Relaxed structures: amorphous SiO2/HfO2 with an oxide layer of 75% Yb and 25% B

Each slab has the added oxide between SiO2 below and HfO2 above. Learned potentials melted, quenched and relaxed it. DFT then relaxed only its middle, for up to 12 steps.

A slab (B2Hf24O108Si24Yb6), relaxed in r2SCAN:
164
Lattice="10.5 0 0 0 10.5 0 0 0 29" pbc="T T F"
O 0.076 7.246 5.114
O 2.615 6.814 5.29
O 7.717 6.801 5.643
O 3.907 4.44 5.695
O 5.443 2.107 5.781
O 6.523 4.466 5.832
O 1.752 9.341 5.756
O 3.986 0.092 5.94
O 5.176 6.732 5.932
Si 1.427 7.761 5.866
Si 9.23 7.217 6.043
Si 3.738 6.014 6.123
O 6.92 10.473 6.126
O 9.103 8.836 6.229
Si 5.208 3.607 6.258
Si 6.545 5.991 6.399
Si 5.449 0.635 6.46
Si 2.524 10.424 6.688
O 1.488 1.186 6.914
Si 8.323 10.082 6.897
O 9.348 0.839 7.099
O 10.342 3.313 7.128
O 9.539 5.99 7.087
O 1.266 7.563 7.482
Si 0.108 1.765 7.608
O 3.376 6.123 7.708
O 5.057 3.62 7.874
Si 10.142 4.735 7.908
O 6.45 5.825 8.05
O 5.37 0.556 8.079
O 2.964 9.984 8.206
O 7.96 9.428 8.323
O 1.083 5.178 8.519
Si 2.001 6.512 8.479
Si 5.653 4.68 8.937
Si 4.172 0.146 9.085
O 0.4 1.355 9.181
O 9.216 4.481 9.166
O 6.8 3.877 9.768
O 4.869 9.285 9.763
Si 8.218 10.002 9.799
O 2.085 7.21 9.91
O 4.607 5.224 10.035
O 8.111 1.096 10.121
O 9.749 9.599 10.195
O 3.896 1.163 10.296
Si 0.417 0.263 10.4
Si 8.171 4.433 10.361
O 1.698 9.838 10.752
O 7.339 9.238 10.926
O 7.99 5.902 11.043
Si 5.695 9.006 11.107
Si 1.861 8.203 11.225
O 8.77 3.369 11.428
Si 8.743 1.772 11.502
O 10.239 1.101 11.649
O 5.782 7.454 11.577
Si 4.495 1.063 11.828
O 5.817 2.026 11.872
Yb 4.064 5.952 11.933
O 0.483 7.841 11.966
O 3.165 7.851 12.068
Si 7.02 6.494 12.203
O 5.161 10.078 12.175
Yb 9.445 8.846 12.727
O 7.883 1.369 12.826
O 6.014 5.365 12.752
O 3.466 1.375 12.979
B 6.598 1.893 13.012
O 7.869 7.393 13.235
O 3.63 4.946 13.909
O 10.449 10.31 14.068
O 6.092 2.258 14.211
O 8.062 4.883 14.419
Yb 5.877 4.471 14.686
O 2.132 2.84 14.888
O 9.643 8.269 14.878
Yb 4 1.542 14.958
B 10.063 9.542 15.133
Si 3 4.178 15.203
O 9.448 2.668 15.547
Yb 8.223 6.847 15.466
Yb 0.645 1.439 15.6
O 5.996 6.636 15.58
Si 8.678 4.029 15.668
O 3.905 8.589 15.706
O 4.364 3.467 15.864
Si 5.378 8.045 16.092
O 6.589 9.153 16.08
O 2.651 0.44 16.172
O 9.642 5.205 16.331
O 10.055 10.141 16.339
O 2.394 5.045 16.413
O 7.228 4.046 16.557
Hf 3.239 9.543 17.399
O 5.124 8.149 17.742
O 0.713 1.388 17.866
O 4.798 0.361 18.004
O 8.133 6.293 18.037
O 8.448 8.819 18.038
O 8.122 0.808 18.105
O 1.341 9.208 18.097
Hf 6.687 9.802 18.09
O 1.204 6.425 18.217
Hf 2.783 4.939 18.341
Hf 10.027 5.197 18.326
O 4.786 5.558 18.276
Hf 10.018 10.168 18.337
Hf 6.702 4.79 18.37
O 3.287 3.052 18.929
O 8.631 3.819 18.936
O 0.977 3.971 18.98
O 6.195 3.072 19.244
O 3.292 8.55 19.423
Hf 1.386 2.104 19.534
Hf 4.678 1.703 19.551
Hf 8.049 2.05 19.624
Hf 4.835 7.236 19.588
Hf 1.403 7.779 19.634
Hf 8.319 7.568 19.655
O 6.506 8.574 19.726
O 10.083 8.746 19.887
O 6.465 0.736 20.105
O 2.909 0.836 20.112
O 9.973 1.089 20.053
O 6.583 6.019 20.099
O 2.996 6.101 20.086
O 9.865 6.162 20.097
O 1.235 2.033 21.738
O 4.726 2.032 21.738
O 8.232 2.028 21.736
O 1.238 7.28 21.719
O 4.721 7.28 21.721
O 8.231 7.274 21.717
O 8.233 4.745 21.922
O 1.233 4.75 21.931
O 4.733 4.751 21.931
O 1.236 10.004 21.921
O 4.731 10.005 21.921
O 8.233 10 21.915
Hf 2.983 0.624 22.219
Hf 6.484 0.618 22.213
Hf 9.985 0.618 22.214
Hf 2.983 5.868 22.21
Hf 6.484 5.862 22.205
Hf 9.983 5.861 22.205
Hf 1.233 3.281 23.326
Hf 4.733 3.281 23.325
Hf 8.233 3.279 23.322
Hf 1.235 8.528 23.306
Hf 4.731 8.529 23.306
Hf 8.233 8.526 23.301
O 2.982 1.985 23.701
O 6.483 1.982 23.691
O 9.983 1.98 23.694
O 2.983 4.43 23.744
O 6.486 4.427 23.744
O 9.979 4.426 23.743
O 2.982 7.235 23.684
O 6.481 7.233 23.672
O 9.984 7.23 23.673
O 2.983 9.678 23.738
O 6.485 9.674 23.733
O 9.982 9.671 23.731

A slab (B2Hf24O108Si24Yb6), relaxed in r2SCAN:
164
Lattice="10.5 0 0 0 10.5 0 0 0 29" pbc="T T F"
O 3.287 2.171 5.339
O 3.533 9.895 5.283
O 1.272 0.677 5.372
O 3.229 7.18 5.633
O 9.991 2.781 5.726
O 2.45 4.68 5.85
Si 2.821 0.724 5.886
O 5.011 3.895 6.027
O 9.232 0.253 6.075
Si 0.002 1.269 6.133
O 7.404 2.807 6.183
Si 3.462 3.5 6.246
Si 3.416 8.642 6.314
Si 2.376 6.126 6.544
Si 8.826 3.444 6.654
O 0.836 6.633 6.706
O 8.62 5.064 6.753
Si 6.089 3.212 7.03
O 1.993 8.897 7.11
O 4.726 8.61 7.247
O 7.237 9.408 7.201
O 6.768 6.92 7.447
Si 8.752 9.887 7.375
O 3.221 0.674 7.492
O 9.786 8.64 7.547
Si 0.744 7.982 7.636
O 0.48 1.343 7.693
O 3.233 3.182 7.845
O 5.498 1.942 7.852
Si 7.53 5.58 7.869
Si 6.188 8.374 7.865
O 6.457 4.384 8.082
O 3.021 6.167 8.059
O 9.069 2.975 8.196
Si 3.953 1.817 8.394
O 8.807 0.345 8.694
Si 9.789 1.639 8.753
O 1.144 7.572 9.175
O 8.164 5.967 9.342
O 6.062 8.682 9.44
Si 2.505 6.733 9.504
O 4.042 1.347 9.913
O 3.715 7.599 10.089
O 10.216 1.782 10.293
O 2.144 5.587 10.608
Si 5.203 7.955 10.609
O 2.326 2.963 10.852
Si 7.669 6.325 10.855
O 6.057 6.59 10.887
O 1.84 0.45 11.184
Si 3.06 1.53 11.17
Si 0.355 1.01 11.546
Si 2.656 4.378 11.541
O 8.295 7.652 11.582
O 8.072 5.062 11.785
O 4.994 8.947 11.872
O 4.137 4.466 12.066
O 9.977 10.334 12.19
O 10.479 7.165 12.374
B 9.309 7.766 12.494
O 3.822 1.515 12.579
O 0.567 2.058 12.772
O 1.645 4.437 12.929
O 3.055 7.7 13.237
Si 8.146 4.513 13.303
Si 4.46 8.464 13.349
Yb 5.095 3.218 13.423
O 7.166 3.299 13.503
Yb 1.463 6.544 13.595
Si 0.561 3.38 13.662
O 9.696 4.212 13.705
O 5.625 7.391 13.729
O 9.089 8.532 13.725
Si 9.899 10.009 13.801
O 7.715 5.811 14.308
O 0.936 9.945 14.441
Yb 2.986 0.739 14.492
O 4.335 9.633 14.472
O 9.025 0.582 14.601
Si 6.147 6.265 14.72
O 5.151 5.025 14.799
O 3.834 2.598 14.986
O 1.064 2.941 15.127
O 0.011 6.684 15.332
O 2.155 5.881 15.771
Hf 8.614 7.418 15.89
O 6.541 7.096 16.069
Yb 3.684 4.268 16.232
B 1.041 6.478 16.239
O 6.799 9.702 16.182
O 9.452 9.041 16.438
Hf 8.308 0.429 16.462
Yb 1.095 9.368 16.575
O 2.421 0.722 16.732
Hf 1.067 2.25 17.021
O 7.98 2.32 17.037
Hf 5.314 8.707 17.051
O 10.315 0.671 17.24
O 3.249 8.827 17.181
O 5.152 3.556 17.403
O 0.976 7.184 17.439
O 8.823 6.596 17.636
O 4.701 6.776 17.822
O 10.212 3.515 17.943
O 2.321 3.593 17.904
O 5.042 0.035 18.063
O 8.167 10.494 18.565
Hf 3.034 0.109 18.739
Hf 8.222 3.251 18.711
Yb 2.834 7.262 18.76
O 1.304 9.449 18.785
O 6.374 8.438 18.894
O 1.339 1.553 19.135
Hf 10.1 6.83 19.13
Hf 5.044 3.362 19.248
O 6.803 4.753 19.162
Hf 10.151 0.098 19.261
O 1.375 5.73 19.436
Hf 5.903 6.499 19.361
Hf 6.423 0.04 19.457
O 6.648 2.068 19.459
Hf 0.901 3.805 19.488
O 3.958 1.696 19.793
O 9.415 5.048 19.821
O 4.23 5.3 19.815
O 9.483 8.643 19.83
O 3.731 8.889 19.827
O 9.323 1.925 19.866
O 5.34 0.003 21.408
O 0.093 3.494 21.425
O 5.34 3.5 21.409
O 0.093 6.997 21.426
O 5.341 7.001 21.405
O 0.091 10.493 21.423
O 8.065 0.006 21.615
O 2.815 3.5 21.607
O 8.067 3.503 21.614
O 2.812 6.999 21.602
O 8.069 7.004 21.614
O 2.813 10.497 21.604
Hf 3.932 1.749 21.89
Hf 9.183 1.752 21.909
Hf 3.931 5.252 21.889
Hf 9.184 5.252 21.91
Hf 3.931 8.749 21.887
Hf 9.183 8.755 21.908
Hf 6.592 0.005 22.997
Hf 1.352 3.496 23.004
Hf 6.593 3.503 22.997
Hf 1.351 6.997 23.004
Hf 6.593 7.004 22.994
Hf 1.351 10.495 23.002
O 0.06 1.746 23.378
O 2.502 1.746 23.422
O 5.302 1.756 23.365
O 7.743 1.756 23.432
O 0.056 5.245 23.383
O 2.499 5.251 23.422
O 5.3 5.257 23.363
O 7.74 5.254 23.427
O 2.5 8.744 23.422
O 0.056 8.753 23.381
O 5.3 8.754 23.361
O 7.74 8.756 23.427

A slab (B2Hf24O108Si24Yb6), relaxed in r2SCAN:
164
Lattice="10.5 0 0 0 10.5 0 0 0 29" pbc="T T F"
O 6.418 1.572 5.288
O 6.151 4.342 5.314
O 4.098 6.416 5.289
O 1.29 6.825 5.333
O 9.166 7.465 5.433
O 8.534 3.008 5.46
O 7.341 9.453 5.594
O 0.769 2.7 5.859
Si 6.956 3.012 5.857
O 10.021 4.987 5.922
Si 5.498 5.743 5.921
O 6.619 6.899 5.865
O 4.811 10.078 5.853
Si 6.309 0.128 6.047
Si 2.75 7.057 6.028
Si 10.364 6.546 6.063
Si 7.791 7.989 6.147
O 2.642 0.963 6.318
Si 9.867 3.431 6.268
O 2.774 8.665 6.259
Si 3.431 10.082 6.681
Si 2.055 2.389 6.816
O 3.116 3.634 6.836
O 5.06 5.32 7.427
O 2.64 6.227 7.421
O 6.863 2.955 7.49
O 6.517 0.387 7.632
O 10.346 6.828 7.674
O 9.66 3.035 7.843
Si 3.524 4.917 7.78
O 8.091 8.083 7.755
O 3.594 10.123 8.288
O 1.585 2.335 8.374
Si 6.589 1.735 8.517
Si 9.029 7.041 8.594
O 8.13 5.674 8.768
O 5.135 2.163 9.133
Si 0.26 3.063 9.067
O 3.703 4.435 9.329
O 0.432 4.617 9.607
O 7.595 1.504 9.716
Si 3.616 9.539 9.809
Si 4.861 3.512 10.02
O 9.776 7.22 10.02
O 5.014 8.759 10.141
O 6.342 4.196 10.262
Si 7.477 5.378 10.251
O 2.391 8.534 10.267
O 10.347 2.181 10.352
Si 10.358 5.789 10.631
O 6.611 6.688 10.651
O 3.498 0.317 10.827
O 8.869 5.164 11.157
O 3.933 6.653 11.241
Si 5.332 7.519 11.167
Si 7.504 1.07 11.269
O 4.248 2.891 11.402
O 8.352 10.195 11.378
O 1.204 6.31 11.465
Si 2.471 7.393 11.498
O 5.97 0.935 11.788
Si 4.384 1.307 11.801
Si 9.948 2.293 11.934
O 8.31 2.254 12.072
O 0.222 3.5 12.628
O 5.75 8.06 12.638
O 10.346 0.852 12.652
O 0.003 8.915 12.704
Si 9.295 9.94 12.702
O 2.655 8.209 12.89
Yb 1.735 10.099 13.044
O 3.629 1.033 13.203
O 8.261 9.901 13.908
O 7.829 6.807 13.984
Si 6.326 7.329 13.985
O 5.325 6.066 14.305
Yb 1.195 3.966 14.382
O 5.248 3.31 14.736
O 1.483 2.026 14.836
Yb 3.817 1.73 15.226
O 7.21 1.989 15.228
B 6.526 3.171 15.152
O 6.073 8.376 15.221
O 2.086 10.005 15.172
O 9.925 4.296 15.434
Yb 8.809 6.128 15.631
Yb 3.909 8.868 15.564
Yb 7.219 10.248 15.602
O 5.023 0.153 15.791
O 7.149 4.275 15.764
O 9.436 0.866 15.919
O 2.985 4.163 15.889
Hf 4.912 5.109 15.926
Hf 8.856 2.751 16.247
O 10.122 7.676 16.228
Hf 0.924 0.731 16.302
O 3.756 6.804 16.38
O 2.618 1.57 17.145
O 0.05 2.513 17.403
O 4.889 3.247 17.436
O 8.048 9.469 17.669
Hf 2.861 3.407 17.801
O 5.681 5.876 17.755
O 8.523 6.381 17.788
O 3.496 8.988 17.785
Hf 9.709 8.278 17.96
O 8.027 2.698 18.133
O 0.711 9.902 18.053
Hf 4.161 7.103 18.296
O 2.514 5.415 18.597
Hf 6.065 2.751 18.972
Hf 9.833 2.448 19.232
Hf 7.189 6.261 19.217
O 5.967 7.958 19.224
O 0.717 7.571 19.281
Hf 2.275 9.474 19.261
O 6.13 0.776 19.37
O 1.466 2.703 19.353
Hf 7.185 9.634 19.456
O 3.724 3.193 19.732
O 6.616 4.42 19.758
Hf 1.022 5.762 19.814
O 9.043 0.731 19.93
O 9.897 4.412 19.869
O 8.566 7.872 19.883
O 2.976 0.834 19.958
O 3.286 7.779 19.991
B 2.603 2.253 20.064
O 2.328 2.482 21.52
O 7.578 2.482 21.523
O 2.328 5.985 21.521
O 7.578 5.983 21.523
O 2.329 9.482 21.52
O 7.578 9.481 21.522
O 4.857 2.482 21.718
O 10.106 2.48 21.723
O 4.857 5.981 21.718
O 10.106 5.979 21.721
O 4.856 9.482 21.717
O 10.107 9.48 21.72
Hf 3.746 0.733 22.005
Hf 8.995 0.728 22.008
Hf 3.745 4.232 22.004
Hf 8.994 4.229 22.009
Hf 3.744 7.731 22.003
Hf 8.994 7.729 22.008
Hf 1.081 2.479 23.108
Hf 6.331 2.48 23.108
Hf 1.082 5.979 23.108
Hf 6.331 5.981 23.108
Hf 1.083 9.478 23.107
Hf 6.33 9.481 23.107
O 2.379 0.731 23.477
O 5.186 0.732 23.53
O 7.627 0.73 23.48
O 10.437 0.728 23.533
O 2.377 4.231 23.476
O 5.186 4.232 23.531
O 7.627 4.232 23.482
O 10.436 4.229 23.536
O 2.378 7.732 23.479
O 5.186 7.732 23.529
O 7.627 7.732 23.482
O 10.438 7.729 23.533

A slab (B2Hf24O108Si24Yb6), relaxed in r2SCAN:
164
Lattice="10.5 0 0 0 10.5 0 0 0 29" pbc="T T F"
O 2.559 4.74 5.211
O 4.433 6.752 5.225
O 5.259 4.156 5.281
O 10.474 4.151 5.548
Si 4.066 5.213 5.659
O 2.59 8.597 5.658
O 5.133 9.379 5.721
O 5.955 1.586 5.766
O 10.284 9.016 5.936
O 7.864 3.404 5.959
Si 6.244 3.152 6.145
Si 4.122 8.143 6.064
Si 1.242 4.993 6.163
O 0.971 6.608 6.194
O 7.634 10.082 6.222
Si 6.064 0.06 6.379
Si 1.165 8.214 6.365
Si 9.262 3.897 6.623
Si 8.955 9.348 6.861
O 3.843 5.244 7.258
O 9.126 5.378 7.265
O 8.441 7.936 7.435
O 5.896 3.523 7.691
O 1.379 4.453 7.714
O 4.256 7.725 7.662
O 9.848 2.943 7.838
O 5.434 0.229 7.879
O 1.408 8.662 7.898
O 6.817 6.023 8.039
Si 8.358 6.497 8.115
O 9.446 10.3 8.075
Si 3.867 6.323 8.452
Si 0.545 3.571 8.812
Si 6.134 4.733 8.752
O 0.914 1.932 9.139
Si 10.121 0.849 9.22
O 2.559 6.672 9.296
Si 1.659 8.055 9.385
Si 5.738 0.227 9.507
O 4.824 5.452 9.516
O 8.696 6.413 9.691
O 8.871 1.757 9.751
O 7.175 4.081 9.778
O 6.385 1.645 9.921
O 6.636 9.439 9.97
O 0.303 7.652 10.104
O 0.343 4.337 10.159
Si 7.623 2.599 10.256
O 2.481 9.036 10.356
O 4.472 0.247 10.513
O 0.023 10.412 10.452
O 3.074 2.482 10.949
Si 9.555 7.031 10.909
Si 6.904 8.516 11.312
O 6.14 7.141 11.365
O 8.592 8.352 11.424
Si 3.816 1.245 11.615
Yb 1.487 3.518 11.713
O 7.965 2.951 11.787
Yb 4.442 5.987 11.972
Si 2.571 9.062 11.984
O 2.372 5.359 12.24
O 10.025 6.309 12.252
Yb 9.963 9.976 12.306
O 2.799 0.156 12.422
O 3.471 7.843 12.512
O 10.483 2.024 12.632
O 6.568 9.409 12.639
O 1.115 8.717 12.682
O 4.774 1.835 12.827
Si 8.888 2.291 12.897
O 8.204 0.785 13.12
O 4.826 4.459 13.406
Yb 1.298 6.652 13.377
O 2.583 2.922 13.662
Si 4.246 3.044 13.84
Si 7.113 10.239 13.897
O 8.79 3.314 14.124
O 0.091 0.111 14.406
Hf 1.577 1.427 14.528
O 5.913 0.262 14.803
O 8.128 9.406 14.868
O 2.672 7.408 15.217
O 2.854 0.136 15.428
B 8.545 2.927 15.396
O 4.434 2.543 15.451
O 1.124 5.448 15.489
O 8.165 1.65 15.72
O 0.791 2.318 15.985
Hf 9.427 10.403 15.958
Si 2.482 6.057 16.136
O 3.638 4.965 16.276
Hf 4.847 0.688 16.358
O 8.706 3.851 16.384
Hf 2.408 8.996 16.441
O 0.274 8.866 16.514
O 4.385 9.092 16.858
Yb 0.255 4.103 17.033
Hf 3.889 3.412 17.542
O 2.231 6.804 17.637
B 5.523 8.817 17.645
O 9.33 0.891 17.726
O 3.246 1.391 17.722
O 5.726 2.068 17.789
O 6.223 10.041 17.783
Yb 7.875 2.696 17.97
O 9.867 6.159 17.956
O 5.902 7.597 18.038
O 2.113 4.101 18.358
Hf 0.315 7.883 18.374
O 1.904 9.371 18.413
O 9.701 3.562 18.907
O 7.298 4.615 18.927
O 4.537 4.715 18.898
O 9.609 9.068 19.269
Hf 6.001 6.14 19.407
Hf 2.722 0.435 19.458
Hf 5.771 0.657 19.541
Hf 2.695 5.711 19.495
Hf 9.616 0.469 19.592
Hf 9.095 5.314 19.563
O 4.365 9.822 19.627
O 7.76 1.403 19.926
O 0.874 1.277 20.005
O 0.925 6.741 20.003
O 4.245 1.826 20.079
O 7.778 6.838 20.097
O 4.196 6.881 20.086
O 2.53 0.382 21.67
O 6.029 0.383 21.67
O 9.532 0.383 21.671
O 2.529 5.633 21.669
O 6.03 5.634 21.669
O 9.531 5.633 21.667
O 2.53 2.908 21.862
O 6.03 2.908 21.864
O 9.527 2.909 21.862
O 2.529 8.16 21.86
O 6.03 8.16 21.863
O 9.529 8.159 21.862
Hf 0.778 1.793 22.152
Hf 4.279 1.793 22.153
Hf 7.779 1.794 22.153
Hf 0.778 7.044 22.151
Hf 4.279 7.045 22.151
Hf 7.779 7.045 22.151
Hf 2.53 4.379 23.251
Hf 6.03 4.38 23.252
Hf 9.529 4.38 23.252
Hf 2.53 9.629 23.253
Hf 6.03 9.63 23.253
Hf 9.531 9.629 23.253
O 0.78 0.424 23.627
O 4.279 0.423 23.628
O 7.779 0.422 23.627
O 0.778 5.674 23.625
O 4.278 5.674 23.625
O 7.781 5.673 23.625
O 0.779 3.232 23.675
O 4.279 3.232 23.678
O 7.779 3.232 23.68
O 0.78 8.481 23.676
O 4.279 8.482 23.677
O 7.78 8.481 23.679

A slab (B2Hf24O108Si24Yb6), relaxed in r2SCAN:
164
Lattice="10.5 0 0 0 10.5 0 0 0 29" pbc="T T F"
O 8.712 0.802 5.331
O 0.924 1.578 5.446
O 3.571 0.845 5.498
O 3.072 6.178 5.487
O 9.361 3.34 5.573
O 2.744 3.464 5.587
O 6.132 10.405 5.729
O 8.337 8.736 5.773
Si 9.87 1.815 5.911
O 0.664 5.128 5.894
Si 2.43 1.911 6.015
O 8.807 6.131 5.983
O 4.128 8.732 5.957
Si 2.249 4.91 6.136
Si 7.721 10.218 6.075
Si 9.651 4.77 6.317
Si 4.583 10.281 6.256
Si 3.612 7.319 6.543
Si 8.448 7.494 6.813
O 4.711 6.505 7.422
O 9.931 1.533 7.515
O 7.008 7.413 7.507
O 2.51 1.845 7.642
O 2.352 7.602 7.553
O 7.852 10.403 7.687
O 2.392 4.998 7.76
O 4.439 0.126 7.859
O 9.295 4.494 7.89
O 9.434 7.773 8.091
O 7.606 2.42 8.183
O 6.715 4.896 8.271
Si 6.062 6.389 8.282
Si 8.604 1.15 8.368
Si 7.96 3.932 8.642
Si 2.115 6.365 8.592
Si 3.667 1.329 8.661
O 4.771 2.489 9.037
O 0.618 6.306 9.19
Si 9.921 7.296 9.572
O 5.788 6.763 9.829
O 8.99 1.073 9.907
O 2.926 1.012 10.01
O 2.936 6.473 9.996
O 8.392 3.713 10.195
O 5.729 4.217 10.526
O 8.861 6.52 10.549
O 10.423 8.488 10.545
Si 5.418 2.653 10.574
O 6.74 1.771 10.778
Si 8.307 2.205 10.884
Si 5.658 5.71 11.043
O 0.645 0.335 11.062
Si 2.203 0.626 11.378
O 2.217 4.354 11.47
Si 2.807 5.879 11.504
Si 10.229 9.663 11.646
O 4.36 5.797 11.966
O 3.041 9.931 11.973
O 8.649 9.928 11.95
O 4.729 2.397 12.063
O 6.841 5.976 12.085
Si 8.429 6.374 12.116
O 8.976 2.269 12.298
O 2.082 1.856 12.437
O 2.138 6.69 12.74
B 7.814 9.11 12.659
Si 2.121 3.397 12.789
O 8.243 7.815 12.893
O 0.38 9.352 13.144
O 9.028 5.345 13.157
O 6.648 9.61 13.166
O 5.023 7.801 13.504
Yb 2.712 8.669 13.504
Si 4.924 2.969 13.595
B 5.502 9.061 13.695
O 3.448 3.723 13.751
O 1.009 3.9 13.819
Yb 9.438 3.38 13.899
O 6.18 3.916 13.904
Yb 6.296 6.017 14.338
O 4.632 9.74 14.543
Si 0.222 10.017 14.708
Yb 2.444 5.593 14.778
O 10.004 0.944 14.898
O 5.023 2.038 14.948
O 1.822 10.154 15.016
O 4.474 5.923 15.299
O 8.208 2.621 15.436
O 2.611 7.689 15.486
O 10.001 8.787 15.524
O 6.632 7.795 15.635
Yb 3.589 0.637 15.845
Hf 4.571 7.944 16.028
Hf 6.472 3.13 16.231
O 0.949 5.677 16.169
O 6.913 5.064 16.327
Hf 8.199 8.394 16.681
Hf 9.14 1.343 16.797
O 7.91 10.281 16.839
Yb 1.076 7.996 17.075
O 4.129 9.555 17.148
O 0.084 0.055 17.487
O 9.654 7.131 17.534
O 3.801 1.559 17.645
O 9.953 3.236 17.64
O 5.249 3.761 17.756
O 4.538 6.939 17.755
O 7.558 2.368 17.888
Hf 0.735 4.843 17.918
O 2.278 3.803 18.181
Hf 6.029 5.595 18.163
O 7.266 7.484 18.316
O 1.69 6.526 18.583
O 2.106 9.024 18.858
Hf 3.84 3.058 19.064
Hf 3.728 10.444 19.098
Hf 8.736 3.284 19.285
O 7.562 5.043 19.284
Hf 8.856 6.869 19.37
Hf 3.381 7.102 19.414
Hf 0.561 10.444 19.376
O 2.127 1.108 19.503
O 10.018 5.068 19.668
O 4.55 5.254 19.717
O 9.825 1.595 19.8
O 9.962 8.577 19.815
O 4.834 1.498 19.893
O 4.56 8.662 19.854
O 3.429 3.336 21.446
O 8.684 3.354 21.445
O 8.687 6.854 21.444
O 3.435 6.825 21.452
O 3.428 10.349 21.455
O 8.681 10.343 21.453
O 0.706 3.347 21.647
O 5.958 3.345 21.633
O 0.714 6.848 21.644
O 5.96 6.842 21.635
O 5.953 10.346 21.649
O 0.707 10.345 21.66
Hf 4.837 1.597 21.935
Hf 10.095 1.597 21.938
Hf 4.838 5.092 21.93
Hf 10.094 5.1 21.931
Hf 4.846 8.591 21.933
Hf 10.094 8.595 21.942
Hf 2.178 3.343 23.034
Hf 7.422 3.349 23.026
Hf 2.177 6.839 23.036
Hf 7.428 6.845 23.026
Hf 2.179 10.343 23.043
Hf 7.425 10.347 23.034
O 3.468 1.596 23.412
O 8.714 1.603 23.4
O 3.467 5.083 23.406
O 8.714 5.104 23.396
O 3.469 8.587 23.4
O 8.717 8.596 23.409
O 1.027 1.598 23.468
O 6.275 1.602 23.459
O 1.024 5.098 23.464
O 6.273 5.096 23.455
O 1.029 8.589 23.473
O 6.278 8.593 23.457

A slab (B2Hf24O108Si24Yb6), relaxed in r2SCAN:
164
Lattice="10.5 0 0 0 10.5 0 0 0 29" pbc="T T F"
O 4.519 5.859 5.206
O 6.736 7.377 5.344
O 4.384 8.617 5.307
O 4.951 3.143 5.54
O 5.227 0.574 5.742
O 8.844 5.83 5.683
Si 5.155 7.275 5.728
O 8.979 3.137 5.882
O 2.621 10.382 5.994
O 0.638 4.596 6.139
Si 4.517 4.554 6.197
Si 4.161 9.939 6.214
Si 8.043 7.101 6.279
O 9.036 8.365 6.341
O 8.569 0.456 6.388
O 1.422 2.11 6.449
Si 9.541 4.578 6.398
Si 5.426 1.963 6.557
Si 8.461 1.982 6.904
O 3.075 4.313 6.89
Si 1.598 0.597 7.03
Si 1.624 3.633 7.004
O 6.899 2.22 7.123
Si 9.264 9.726 7.178
O 0.322 10.137 7.223
O 5.689 4.797 7.303
O 5.017 7.252 7.355
O 7.51 6.721 7.777
O 4.508 1.939 7.911
O 4.37 9.854 7.853
O 9.303 4.631 8.032
Si 6.006 6.187 8.076
O 9.339 2.092 8.285
O 2.257 0.732 8.508
O 1.1 3.578 8.557
O 8.564 9.489 8.645
Si 3.866 0.668 8.695
Si 10.008 3.449 8.917
O 5.608 6.111 9.62
O 0.425 8.604 9.669
Si 9.558 9.522 9.953
O 4.33 0.476 10.218
O 9.586 3.645 10.467
O 9.895 0.457 10.556
O 6.301 9.128 10.771
Si 1.268 8.12 10.949
O 2.877 8.053 10.903
Si 5.881 5.951 11.205
O 8.871 8.698 11.174
Si 5.299 10.295 11.337
O 0.871 6.623 11.483
O 7.266 6.736 11.527
O 6.076 4.441 11.605
Si 7.4 8.325 11.655
O 6.156 0.931 12.031
Si 9.914 3.471 12.031
O 4.744 6.737 12.117
O 0.938 9.194 12.137
O 0.686 2.569 12.268
Si 3.748 7.996 12.301
O 4.401 9.47 12.43
Yb 0.001 0.667 12.499
Yb 5.885 2.801 12.738
O 9.987 4.895 12.803
Si 0.774 5.859 12.883
O 8.693 2.74 12.963
O 7.264 8.691 13.239
O 3.987 3.12 13.362
O 2.081 5.104 13.468
O 2.845 7.845 13.697
O 0.397 6.865 14.121
O 9.58 9.658 14.079
O 1.666 0.284 14.169
Hf 1.056 8.925 14.158
Si 3.027 3.972 14.275
Si 8.124 9.048 14.544
Si 8.475 2.801 14.615
O 6.906 2.341 14.71
O 1.987 2.987 15.072
O 9.507 1.696 15.241
O 8.567 4.18 15.406
O 3.751 4.938 15.365
O 7.251 10.069 15.49
O 4.266 0.954 15.625
Yb 2.447 6.502 15.587
O 8.364 7.849 15.607
Yb 9.52 6.029 15.667
Hf 2.328 1.246 15.801
O 1.231 8.372 16.044
Hf 6.093 1.104 16.103
B 9.775 0.927 16.364
O 0.518 0.387 16.562
O 0.944 5.317 16.569
O 8.861 0.655 17.345
O 6.376 2.362 17.647
O 8.839 5.862 17.623
Yb 7.757 9.116 17.633
O 2.267 2.353 17.684
O 2.82 7.668 17.824
O 2.788 10.296 17.754
O 5.884 10.378 17.77
O 5.932 7.823 17.878
Hf 1.023 9.13 17.886
O 9.732 3.044 18.048
O 9.709 8.336 18.032
Hf 1.034 3.938 18.061
Yb 7.76 4.024 18.13
Hf 4.375 9.129 18.368
O 3.088 4.736 18.815
O 5.463 4.827 18.794
B 4.316 4.121 19.055
O 0.695 0.231 19.27
Hf 9.471 1.412 19.338
O 0.681 5.522 19.329
Hf 9.456 6.724 19.316
Hf 2.473 1.265 19.36
Hf 6.191 1.256 19.393
O 7.845 0.17 19.516
Hf 2.428 6.589 19.469
Hf 6.255 6.625 19.474
O 4.334 0.174 19.727
O 4.334 2.879 19.716
O 7.851 5.445 19.772
O 1.006 8.018 19.797
O 7.79 7.97 19.808
O 0.976 2.712 19.908
O 7.789 2.676 19.875
O 4.322 7.724 19.901
O 2.595 1.548 21.52
O 6.088 1.546 21.522
O 9.582 1.546 21.522
O 2.592 6.804 21.496
O 6.085 6.799 21.5
O 9.584 6.801 21.497
O 2.592 4.074 21.706
O 6.087 4.072 21.716
O 9.588 4.071 21.711
O 2.594 9.331 21.694
O 6.097 9.329 21.697
O 9.592 9.329 21.695
Hf 0.84 2.96 22.003
Hf 4.339 2.957 22.008
Hf 7.837 2.958 22.009
Hf 0.843 8.214 21.974
Hf 4.344 8.212 21.976
Hf 7.842 8.211 21.978
Hf 2.595 0.29 23.098
Hf 6.095 0.29 23.101
Hf 9.592 0.29 23.1
Hf 2.591 5.552 23.084
Hf 6.088 5.552 23.092
Hf 9.589 5.552 23.087
O 0.839 6.844 23.446
O 0.841 1.585 23.473
O 4.341 1.584 23.482
O 7.837 1.586 23.483
O 0.842 4.405 23.521
O 4.336 4.402 23.528
O 7.84 4.405 23.526
O 4.337 6.844 23.453
O 7.837 6.845 23.454
O 0.844 9.642 23.512
O 4.345 9.64 23.512
O 7.846 9.641 23.517
